Relaxed crystal structures

RbCdCl3 (Pnma), relaxed in PBE:
{"group": "Pnma", "cell": {"a": 9.288, "b": 4.121, "c": 15.227}, "sites": [["Rb", "4c", 0.0614, 0.25, 0.1763], ["Cd", "4c", 0.3341, 0.25, 0.9474], ["Cl", "4c", 0.2241, 0.25, 0.795], ["Cl", "4c", 0.3262, 0.25, 0.5065], ["Cl", "4c", 0.4785, 0.25, 0.0975]]}

RbCl (Fm-3m), relaxed in PBE:
{"group": "Fm-3m", "cell": {"a": 6.7}, "sites": [["Rb", "4a", 0, 0, 0], ["Cl", "4b", 0.5, 0.5, 0.5]]}

RbPbCl3 (Pm-3m), relaxed in PBE:
{"group": "Pm-3m", "cell": {"a": 5.71}, "sites": [["Rb", "1a", 0, 0, 0], ["Pb", "1b", 0.5, 0.5, 0.5], ["Cl", "3c", 0, 0.5, 0.5]]}

RbTlCl4 (I41/a), relaxed in PBE:
{"group": "I4_1/a", "origin": 2, "cell": {"a": 7.267, "c": 16.418}, "sites": [["Tl", "4a", 0, 0.25, 0.125], ["Rb", "4b", 0, 0.25, 0.625], ["Cl", "16f", 0.1523, 0.0073, 0.2072]]}

Cs4RbCl5 (I4/m), relaxed in PBE:
{"group": "I4/m", "cell": {"a": 11.071, "c": 7.015}, "sites": [["Rb", "2a", 0, 0, 0], ["Cs", "8h", 0.2009, 0.4017, 0], ["Cl", "2b", 0, 0, 0.5], ["Cl", "8h", 0.2913, 0.0964, 0]]}

Cs4RbCl5 (Cmcm), relaxed in PBE:
{"group": "Cmcm", "cell": {"a": 29.534, "b": 10.225, "c": 6.956}, "sites": [["Rb", "4c", 0, 0.3375, 0.25], ["Cs", "8g", 0.1982, 0.3325, 0.25], ["Cs", "8g", 0.4026, 0.3329, 0.25], ["Cl", "4c", 0, 0.6542, 0.25], ["Cl", "8g", 0.1996, 0.6695, 0.25], ["Cl", "8g", 0.4049, 0.6714, 0.25]]}

Rb2ICl2 (Cmmm), relaxed in PBE:
{"group": "Cmmm", "cell": {"a": 6.592, "b": 23.489, "c": 6.595}, "sites": [["I", "4i", 0, 0.0597, 0], ["Cl", "4i", 0, 0.189, 0], ["Cl", "4j", 0, 0.3202, 0.5], ["Rb", "4i", 0, 0.3319, 0], ["Rb", "4j", 0, 0.1795, 0.5]]}

RbICl (P42/m), relaxed in PBE:
{"group": "P4_2/m", "cell": {"a": 11.853, "c": 6.464}, "sites": [["Cl", "4j", 0.1437, 0.1152, 0], ["I", "4j", 0.3884, 0.0395, 0], ["Rb", "4j", -0.1265, 0.1663, 0]]}

RbICl (R-3), relaxed in PBE:
{"group": "R-3", "cell": {"a": 24.565, "c": 6.504}, "sites": [["Cl", "18f", 0.1335, 0.0196, 0.2535], ["Rb", "18f", 0.1277, 0.1507, 0.2485], ["I", "18f", 0.2709, 0.1189, 0.1982]]}

RbICl (C2/m), relaxed in PBE:
{"group": "C2/m", "cell": {"a": 30.343, "b": 6.516, "c": 11.866, "beta": 93.47}, "sites": [["Cl", "4i", 0.3621, 0, 0.1061], ["Cl", "4i", 0.1478, 0, 0.1512], ["Cl", "4i", 0.758, 0, 0.1247], ["Rb", "4i", 0.8708, 0, 0.1208], ["Rb", "4i", 0.6501, 0, 0.1731], ["Rb", "4i", 0.2583, 0, 0.1603], ["I", "4i", 0.4569, 0, 0.0365], ["I", "4i", 0.1735, 0, 0.3992], ["I", "4i", 0.2056, 0, 0.6254]]}

RbICl (I4/mmm), relaxed in PBE:
{"group": "I4/mmm", "cell": {"a": 6.515, "c": 15.839}, "sites": [["Rb", "4d", 0, 0.5, 0.25], ["Cl", "4e", 0, 0, 0.2802], ["I", "4e", 0, 0, 0.0888]]}

RbICl (P-1), relaxed in PBE:
{"group": "P-1", "cell": {"a": 15.257, "b": 6.533, "c": 11.883, "alpha": 86.5, "beta": 93.68, "gamma": 97.26}, "sites": [["Cl", "2i", 0.2261, -0.1968, 0.1043], ["Cl", "2i", -0.2034, -0.3355, 0.1539], ["Cl", "2i", 0.0159, 0.2368, 0.1247], ["Rb", "2i", 0.2408, 0.3073, 0.119], ["Rb", "2i", -0.2001, 0.165, 0.1739], ["Rb", "2i", 0.0176, -0.2654, 0.1599], ["I", "2i", 0.4148, -0.0659, 0.0358], ["I", "2i", -0.1522, -0.3027, 0.4004], ["I", "2i", -0.0887, -0.2644, 0.6253]]}

Rb3I2Cl3 (Cmcm), relaxed in PBE:
{"group": "Cmcm", "cell": {"a": 6.565, "b": 39.362, "c": 6.566}, "sites": [["Cl", "4c", 0, 0.0364, 0.25], ["Cl", "4c", 0, 0.458, 0.25], ["Cl", "4c", 0, 0.2619, 0.25], ["Rb", "4c", 0, 0.9509, 0.25], ["Rb", "4c", 0, 0.5421, 0.25], ["Rb", "4c", 0, 0.7492, 0.25], ["I", "4c", 0, 0.1137, 0.25], ["I", "4c", 0, 0.1851, 0.25]]}

RbI2Cl (Pnma), relaxed in PBE:
{"group": "Pnma", "cell": {"a": 10.277, "b": 6.862, "c": 9.691}, "sites": [["Rb", "4c", 0.8343, 0.25, 0.4297], ["Cl", "4c", 0.1548, 0.25, 0.3633], ["I", "4c", 0.3612, 0.25, 0.5443], ["I", "4c", 0.5747, 0.25, 0.7303]]}
